Relaxed structures: amorphous Si at 2.262 g/cm³

A learned potential made each cell by melting and quenching, and DFT then relaxed it at 0 K.

A cell of the glass, at a fixed density (Si100), relaxed in r2SCAN+rVV10:
100
Lattice="12.7275 0 0 0 12.7275 0 0 0 12.7275" pbc="T T T"
Si 6.464 7.394 0.011
Si 4.456 4.01 0.294
Si 2.195 9.234 0.417
Si 3.69 12.261 0.371
Si 8.721 4.447 0.573
Si 0.181 10.527 0.557
Si 5.888 9.481 0.833
Si 1.891 0.981 0.944
Si 12.354 6.776 1.279
Si 1.976 7.074 1.293
Si 12.399 4.378 1.388
Si 9.45 0.971 1.571
Si 3.859 10.252 1.609
Si 7.753 6.241 1.72
Si 9.438 9.832 1.745
Si 7.088 0.309 1.822
Si 10.28 3.215 1.819
Si 7.352 10.723 2.168
Si 11.474 10.754 2.496
Si 4.628 4.285 2.665
Si 9.103 7.808 2.888
Si 2.913 5.898 3.109
Si 1.861 2.018 3.248
Si 1.111 4.314 3.388
Si 11.327 7.227 3.367
Si 10.36 12.59 3.448
Si 6.683 5.071 3.524
Si 5.586 0.643 3.711
Si 4.044 2.38 3.923
Si 3.466 9.852 3.883
Si 10.302 3.4 4.13
Si 12.073 9.333 4.227
Si 7.012 10.488 4.446
Si 3.754 7.565 4.607
Si 8.082 3.45 4.781
Si 10.98 5.512 4.949
Si 11.296 1.347 4.99
Si 8.323 8.665 4.992
Si 4.913 11.38 4.979
Si 8.536 12.145 4.954
Si 1.424 9.91 5.129
Si 7.232 1.344 5.211
Si 5.745 6.447 5.192
Si 0.884 1.193 5.264
Si 0.357 4.829 5.666
Si 10.34 9.56 5.794
Si 4.249 2.76 6.312
Si 2.397 8.217 6.422
Si 1.524 11.902 6.39
Si 9.381 6.002 6.643
Si 7.345 7.335 6.623
Si 4.878 4.996 6.797
Si 0.743 2.902 6.959
Si 9.373 11.463 7.017
Si 8.654 3.87 7.077
Si 3.782 11.485 7.134
Si 10.835 0.497 7.181
Si 1.229 6.384 7.211
Si 6.182 1.796 7.261
Si 10.505 9.166 8.004
Si 3.746 9.272 8.032
Si 2.76 3.165 8.101
Si 6.576 3.99 8.06
Si 0.016 12.216 8.205
Si 3.089 5.502 8.306
Si 9.938 2.262 8.429
Si 10.213 6.936 8.534
Si 5.898 8.274 8.462
Si 12.174 2.786 8.972
Si 12.493 6.652 9.089
Si 8.231 11.522 9.118
Si 6.456 0.487 9.159
Si 4.197 12.561 9.225
Si 11.738 10.491 9.421
Si 2.829 1.649 9.893
Si 7.157 9.604 9.876
Si 0.597 0.903 10.002
Si 6.817 5.009 10.13
Si 8.87 6.13 10.23
Si 0.234 8.662 10.299
Si 12.271 4.651 10.443
Si 3.247 6.734 10.375
Si 5.519 6.878 10.45
Si 2.534 9.024 10.647
Si 9.377 2.159 10.742
Si 9.986 11.367 10.806
Si 3.631 11.089 10.971
Si 7.031 1.668 11.116
Si 10.021 4.434 11.311
Si 8.217 8.071 11.342
Si 5.857 10.645 11.562
Si 2.782 2.528 12.133
Si 6.661 3.759 12.11
Si 10.47 0.54 12.153
Si 1.031 4.118 12.168
Si 9.783 9.464 12.214
Si 0.092 0.065 12.279
Si 2.802 5.633 12.367
Si 11.887 8.549 12.39
Si 5.991 0.103 12.522

A cell of the glass, at a fixed density (Si100), relaxed in r2SCAN+rVV10:
100
Lattice="12.7275 0 0 0 12.7275 0 0 0 12.7275" pbc="T T T"
Si 12.459 1.119 0.03
Si 7.178 0.048 0.3
Si 1.941 11.169 0.439
Si 9.369 6.674 0.509
Si 7.43 8.128 0.507
Si 8.194 10.491 0.659
Si 11.606 3.205 0.805
Si 4.073 10.408 0.85
Si 11.74 7.084 0.964
Si 3.802 8.147 1.4
Si 4.575 2.548 1.555
Si 6.143 4.744 1.747
Si 0.702 12.602 1.807
Si 9.516 2.777 1.861
Si 8.575 4.939 1.92
Si 12.498 5.041 1.991
Si 2.095 5.149 2.019
Si 5.885 7.133 2.026
Si 5.917 0.732 2.116
Si 4.763 11.548 2.722
Si 11.869 8.663 2.886
Si 2.931 3.222 3.108
Si 8.407 10.306 3.089
Si 2.404 7.246 3.168
Si 0.138 10.834 3.283
Si 1.752 1.199 3.581
Si 9.473 5.971 3.826
Si 9.691 8.393 3.791
Si 6.154 10.045 3.917
Si 8.975 1.682 4.04
Si 6.641 1.676 4.1
Si 6.211 3.955 4.084
Si 11.814 5.432 4.167
Si 5.867 7.716 4.242
Si 2.153 10.205 4.436
Si 9.349 12.13 4.404
Si 3.281 12.321 4.357
Si 0.416 7.492 4.489
Si 4.067 4.269 4.95
Si 3.856 6.658 4.883
Si 11.615 11.97 4.926
Si 0.201 1.282 5.446
Si 5.206 0.424 5.535
Si 7.936 4.771 5.463
Si 11.924 3.566 5.614
Si 9.655 3.099 5.891
Si 7.272 7.035 5.962
Si 6.073 11.064 6.003
Si 9.341 8.072 6.121
Si 0.952 9.261 6.252
Si 8.275 11.653 6.451
Si 11.684 10.523 6.768
Si 4.314 3.487 7.201
Si 3.496 6.96 7.161
Si 6.466 4.407 7.518
Si 12.315 5.004 7.457
Si 10.653 6.769 7.544
Si 9.478 9.932 7.46
Si 4.74 1.271 7.643
Si 1.057 0.596 7.674
Si 5.799 6.618 7.767
Si 4.6 10.521 7.777
Si 2.803 9.014 7.877
Si 1.674 5.799 8.169
Si 3.167 12.397 8.244
Si 9.839 2.751 8.256
Si 12.032 11.957 8.539
Si 8.216 12.595 8.566
Si 2.844 3.965 8.982
Si 10.294 0.671 9.141
Si 7.672 3.177 9.117
Si 6.445 1.167 9.246
Si 1.145 2.328 9.292
Si 11.85 3.6 9.274
Si 11.307 8.174 9.334
Si 9.23 6.946 9.505
Si 6.833 7.65 9.533
Si 6.025 9.901 9.638
Si 8.345 10.559 9.574
Si 0.62 7.105 9.813
Si 2.366 8.569 10.23
Si 11.685 10.32 10.295
Si 2.543 11.918 10.515
Si 3.874 4.052 11.137
Si 1.093 10.237 11.207
Si 9.427 5.447 11.279
Si 4.655 11.039 11.321
Si 5.566 0.481 11.362
Si 1.689 1.25 11.36
Si 7.9 3.676 11.364
Si 10.417 0.541 11.531
Si 11.487 4.421 11.459
Si 9.732 10.948 11.527
Si 6.03 7.076 11.607
Si 0.296 6.143 11.862
Si 3.679 7.416 11.895
Si 5.96 4.776 12.032
Si 3.822 1.963 12.123
Si 2.482 5.443 12.429
Si 8.707 1.77 12.619

A cell of the glass, at a fixed density (Si100), relaxed in r2SCAN+rVV10:
100
Lattice="12.7275 0 0 0 12.7275 0 0 0 12.7275" pbc="T T T"
Si 6.945 7.952 0.233
Si 2.096 2.484 0.351
Si 7.55 4.206 0.37
Si 1.738 4.843 0.38
Si 9.135 11.529 0.392
Si 8.014 0.85 0.491
Si 3.2 11.509 0.533
Si 11.759 7.472 0.643
Si 8.405 6.328 1.132
Si -0.001 1.49 1.178
Si 4.337 2.007 1.341
Si 3.583 6.027 1.297
Si 11.285 3.372 1.384
Si 5.814 9.514 1.507
Si 2.113 9.758 1.578
Si 12.553 5.428 1.661
Si 6.194 3.322 2.085
Si 11.139 9.131 2.278
Si 3.967 0.03 2.473
Si 7.873 1.747 2.624
Si 9.315 10.618 2.55
Si 0.24 10.602 2.736
Si 3.971 9.06 2.899
Si 0.265 0.263 3.126
Si 9.896 2.772 3.149
Si 7.198 9.978 3.233
Si 3.655 6.835 3.546
Si 8.971 6.626 3.563
Si 5.768 11.809 3.82
Si 12.69 5.984 4.002
Si 11.011 7.609 4.02
Si 6.574 4.425 4.114
Si 2.406 0.436 4.157
Si 11.063 1.009 4.233
Si 7.531 0.446 4.534
Si 8.937 4.439 4.525
Si 9.559 11.975 4.489
Si 5.654 6.501 4.749
Si 1.715 7.469 4.734
Si 7.405 8.09 4.654
Si 0.762 9.657 4.797
Si 4.388 10.348 5.007
Si 2.543 4.312 5.319
Si 3.413 2.182 5.553
Si 0.261 4.27 5.641
Si 2.288 11.268 5.55
Si 5.534 3.233 5.802
Si 11.502 8.929 5.874
Si 11.751 2.31 5.996
Si 9.895 10.571 6.371
Si 7 1.585 6.522
Si 9.984 3.773 6.597
Si 7.927 9.254 6.722
Si 5.384 5.531 6.876
Si 5.757 10.266 6.939
Si 1.851 7.373 7.139
Si 3.059 5.372 7.343
Si 11.759 5.133 7.475
Si 7.872 5.646 7.462
Si 12.201 7.426 7.526
Si 1.811 12.39 7.529
Si 5.731 12.589 7.514
Si 3.644 1.035 7.588
Si 12.472 0.85 7.717
Si 8.652 2.407 7.979
Si 10.785 11.902 8.153
Si 8.257 7.692 8.502
Si 6.032 7.019 8.881
Si 2.66 8.806 8.906
Si 5.027 9.149 8.907
Si 9.178 0.497 9.253
Si 8.244 4.251 9.343
Si 1.729 10.9 9.261
Si 3.164 4.585 9.531
Si 6.86 12.65 9.549
Si 3.625 2.267 9.573
Si 11.85 8.312 9.62
Si 12.143 10.582 9.564
Si 12.214 4.352 9.693
Si 12.52 2.019 9.82
Si 9.594 8.133 10.404
Si 5.726 1.783 10.541
Si 5.047 5.623 10.483
Si 6.273 10.559 10.537
Si 1.269 7.721 10.562
Si 10.122 4.588 10.763
Si 1.341 5.367 10.807
Si 1.855 1.574 10.922
Si 6.603 3.957 10.95
Si 10.579 1.245 10.99
Si 1.952 12.028 11.356
Si 8.187 9.649 11.639
Si 12.667 10.954 11.819
Si 9.993 6.559 12.096
Si 4.922 6.865 12.429
Si 9.609 2.95 12.479
Si 5.756 0.82 12.622
Si 0.811 8.813 12.572
Si 5.387 11.183 12.622
Si 11.287 12.559 12.71

A cell of the glass, at a fixed density (Si100), relaxed in r2SCAN+rVV10:
100
Lattice="12.7275 0 0 0 12.7275 0 0 0 12.7275" pbc="T T T"
Si 2.486 4.899 0.083
Si 6.365 5.346 0.133
Si 2.93 11.082 0.083
Si 4.562 3.826 0.44
Si 6.565 10.084 0.539
Si 4.072 0.289 0.708
Si 9.833 7.745 0.758
Si 1.9 7.004 0.93
Si 9.691 2.665 1.039
Si 10.539 11.638 1.091
Si 12.714 12.449 1.05
Si 6.299 12.322 1.269
Si 12.046 3.174 1.475
Si 3.988 7.932 1.604
Si 7.736 8.4 1.722
Si 1.341 10.675 1.784
Si 6.019 6.781 1.876
Si 0.367 8.469 2.124
Si 11.254 7.068 2.486
Si 3.103 1.311 2.602
Si 0.569 1.396 2.579
Si 4.846 2.889 2.57
Si 12.138 4.886 3.087
Si 7.572 0.132 3.177
Si 8.552 2.301 3.156
Si 9.509 11.337 3.209
Si 1.855 7.504 3.507
Si 8.552 9.274 3.75
Si 3.657 8.863 3.755
Si 3.771 4.45 3.857
Si 1.587 5.287 3.914
Si 5.669 5.897 3.958
Si 2.257 10.748 3.994
Si 7.304 4.125 4.225
Si 10.161 7.592 4.46
Si 3.675 12.665 4.478
Si 12.168 0.764 4.675
Si 10.196 2.03 4.868
Si 6.093 12.269 4.934
Si 9.132 5.516 5.006
Si 11.159 11.377 4.962
Si 11.018 4.189 5.129
Si 5.331 7.995 5.105
Si 6.802 9.87 5.252
Si 0.366 10.002 5.374
Si 12.19 7.806 5.885
Si 3.792 3.516 5.973
Si 1.062 5.9 6.137
Si 6.138 3.37 6.176
Si 2.951 1.259 6.318
Si 0.692 0.692 6.724
Si 6.814 1.122 6.688
Si 9.16 1.039 6.775
Si 9.707 11.478 6.926
Si 12.339 4.386 7.115
Si 3.119 5.468 7.227
Si 8.556 5.71 7.205
Si 4.724 7.236 7.193
Si 7.94 9.906 7.283
Si 6.326 5.428 7.431
Si 0.824 11.053 7.443
Si 8.93 7.845 8.028
Si 11.253 7.827 8.04
Si 12.612 2.322 8.215
Si 3.674 0.52 8.423
Si 10.329 1.985 8.61
Si 5.972 0.254 8.669
Si 9.44 4.179 8.821
Si 4.458 9.181 8.784
Si 2.772 11.027 8.77
Si 11.404 5.586 8.946
Si 12.158 9.805 8.929
Si 6.387 10.635 8.954
Si 10.316 11.145 9.183
Si 3.551 4.59 9.379
Si 5.904 4.962 9.616
Si 3.08 2.299 9.938
Si 7.674 3.601 10.314
Si 8.554 7.554 10.318
Si 10.699 0.403 10.436
Si 0.837 2.287 10.449
Si 6.518 1.576 10.543
Si 9.26 9.757 10.739
Si 4.443 8.009 10.829
Si 2.861 6.237 10.901
Si 1.655 11.193 10.88
Si 6.396 6.786 10.952
Si 0.081 9.493 11.141
Si 12.036 5.703 11.216
Si 7.283 10.745 11.155
Si 0.189 0.235 11.356
Si 0.923 7.383 11.503
Si 4.503 1.959 11.748
Si 9.792 6.169 11.792
Si 7.439 0.141 12.047
Si 0.425 3.857 12.185
Si 8.467 4.314 12.443
Si 9.605 0.622 12.524
Si 10.792 9.693 12.487
Si 4.457 9.394 12.67

A cell of the glass, at a fixed density (Si100), relaxed in r2SCAN+rVV10:
100
Lattice="12.7275 0 0 0 12.7275 0 0 0 12.7275" pbc="T T T"
Si 12.02 3.467 0
Si 3.921 7.776 0.066
Si 3.767 2.157 0.792
Si 3.518 4.551 0.8
Si 3.307 10.87 1.197
Si 2.347 0.369 1.351
Si 0.751 7.624 1.382
Si 6.982 3.348 1.473
Si 5.878 7.759 1.476
Si 6.3 12.265 1.65
Si 9.666 5.803 1.704
Si 9.838 9.134 1.783
Si 1.595 5.461 1.938
Si 5.535 5.221 1.974
Si 10.252 11.484 2.033
Si 5.492 1.674 2.227
Si 12.538 3.834 2.256
Si 8.129 7.555 2.316
Si 11.338 7.422 2.382
Si 5.266 10.335 2.445
Si 1.962 9.398 2.475
Si 8.343 12.582 2.679
Si 8.576 2.26 2.908
Si 10.252 3.966 3.022
Si 2.404 1.09 3.719
Si 2.677 5.751 3.997
Si 0.629 2.59 4.074
Si 4.729 4.61 4.107
Si 11.477 11.851 4.082
Si 4.464 2.223 4.247
Si 3.026 8.057 4.185
Si 0.806 10.645 4.239
Si 7.603 7.445 4.576
Si 11.582 7.491 4.737
Si 5.671 10.648 4.792
Si 7.797 11.902 4.906
Si 7.943 1.545 5.194
Si 5.397 8.339 5.165
Si 11.808 1.264 5.302
Si 9.979 4.352 5.288
Si 0.908 8.573 5.282
Si 1.255 4.497 5.364
Si 2.147 12.186 5.395
Si 9.548 8.53 5.528
Si 9.849 10.859 5.509
Si 11.895 5.47 5.857
Si 8.132 5.634 5.965
Si 6.056 4.547 6.107
Si 5.953 2.208 6.211
Si 9.855 2.309 6.371
Si 4.002 11.186 6.392
Si 0.8 0.699 6.854
Si 2.488 4.439 7.379
Si 4.891 7.741 7.38
Si 8.857 7.35 7.462
Si 1.181 8.369 7.544
Si 4.573 5.431 7.649
Si 10.725 10.9 7.695
Si 3.243 9.392 7.822
Si 11.95 5.432 8.169
Si 1.78 2.376 8.267
Si 6.026 1.271 8.447
Si 1.363 6.221 8.437
Si 6.907 8.005 8.539
Si 11.894 9.026 8.533
Si 4.953 11.876 8.457
Si 12.277 12.481 8.557
Si 9.43 2.608 8.79
Si 10.612 7.108 9.015
Si 6.758 10.302 9.087
Si 12.616 3.415 9.156
Si 8.955 11.25 9.17
Si 8.164 0.746 9.271
Si 11.319 1.599 9.662
Si 3.184 10.81 9.712
Si 5.173 5.058 9.899
Si 1.016 11.605 10.231
Si 5.715 2.812 10.278
Si 7.108 6.357 10.331
Si 2.229 1.956 10.621
Si 8.751 4.429 10.588
Si 1.602 6.2 10.738
Si 12.389 9.809 10.686
Si 10.163 10.632 11.146
Si 0.972 3.966 11.154
Si 6.109 10.135 11.33
Si 4.386 1.362 11.45
Si 10.83 7.085 11.358
Si 8.092 0.766 11.632
Si 3.731 5.839 11.567
Si 0.269 7.828 11.804
Si 3.821 9.894 11.792
Si 7.465 2.971 11.87
Si 1.013 0.45 11.985
Si 11.585 1.303 11.961
Si 7.101 8.091 12.075
Si 6.108 12.383 12.079
Si 9.391 8.698 12.242
Si 10.305 5.049 12.251
Si 10.029 12.461 12.605

A cell of the glass, at a fixed density (Si100), relaxed in r2SCAN+rVV10:
100
Lattice="12.7275 0 0 0 12.7275 0 0 0 12.7275" pbc="T T T"
Si 7.17 3.353 0.158
Si 1.669 1.159 0.311
Si 8.86 1.795 0.41
Si 7.992 12.325 0.525
Si 1.407 8.527 0.637
Si 11.771 5.633 0.84
Si 7.612 5.643 0.927
Si 10.267 9.361 1.006
Si 5.297 2.252 1.146
Si 12.441 10.23 1.136
Si 5.706 12.622 1.09
Si 1.312 6.195 1.217
Si 5.367 6.045 1.292
Si 5.365 8.37 1.337
Si 3.333 9.516 1.562
Si 11.739 3.478 1.754
Si 10.656 7.275 2.053
Si 8.789 10.762 2.229
Si 1.927 0.297 2.472
Si 9.815 2.295 2.464
Si 6.785 9.662 2.754
Si 8.658 6.411 2.895
Si 12.675 11.903 2.889
Si 3.313 11.232 3.236
Si 5.594 11.635 3.232
Si 4.652 2.956 3.294
Si 4.584 5.284 3.335
Si 2.386 6.054 3.323
Si 10.866 0.527 3.533
Si 0.36 3.382 3.691
Si 12.25 7.534 3.746
Si 2.448 2.194 3.761
Si 1.845 8.202 3.91
Si 7.488 8.003 4.216
Si 8.53 2.804 4.449
Si 9.469 11.633 4.486
Si 0.455 5.543 4.631
Si 8.074 5.04 4.692
Si 6.276 2.234 4.844
Si 6.008 6.31 4.94
Si 11.848 1.928 5.127
Si 0.506 11.487 5.154
Si 6.043 0.003 5.271
Si 2.804 11.084 5.537
Si 11.306 8.452 5.593
Si 11.168 10.706 5.874
Si 2.609 1.768 6.03
Si 9.114 7.967 6.007
Si 2.261 8.947 6.105
Si 7.961 11.961 6.344
Si 0.599 0.716 6.396
Si 9.986 2.502 6.371
Si 4.143 0.084 6.649
Si 9.022 5.743 6.657
Si 0.339 5.059 6.942
Si 5.965 3.046 7.026
Si 5.248 6.592 7.206
Si 0.214 8.691 7.23
Si 2.213 3.65 7.358
Si 10.753 4.404 7.591
Si 6.838 10.251 7.561
Si 8.996 0.867 7.787
Si 4.362 4.554 7.787
Si 3.244 7.81 7.887
Si 8.391 8.62 8.124
Si 7.422 6.489 8.196
Si 11.533 10.318 8.216
Si 1.047 6.803 8.319
Si 7.318 2.26 8.596
Si 0.768 0.515 8.72
Si 4.628 0.296 9.028
Si 1.655 2.606 9.373
Si 2.603 11.898 9.394
Si 10.367 8.711 9.48
Si 2.914 9.524 9.563
Si 6.322 11.359 9.589
Si 11.91 11.966 9.806
Si 9.817 0.195 9.953
Si 10.199 4.296 9.998
Si 4.812 4.291 10.061
Si 8.16 5.5 10.142
Si 12.319 7.4 10.053
Si 3.763 2.229 10.322
Si 6.929 3.58 10.527
Si 4.88 9.947 10.789
Si 1.131 8.894 11.039
Si 0.787 3.977 11.071
Si 8.243 11.433 11.061
Si 11.789 5.483 11.207
Si 10.333 2.131 11.28
Si 9.248 9.203 11.539
Si 5.635 7.979 11.736
Si 0.212 10.935 11.673
Si 2.214 12.111 11.702
Si 4.434 5.92 11.768
Si 7.86 7.169 11.778
Si 2.482 4.864 12.407
Si 12.456 2.386 12.486
Si 3.39 2.655 12.622
Si 4.113 11.167 12.676
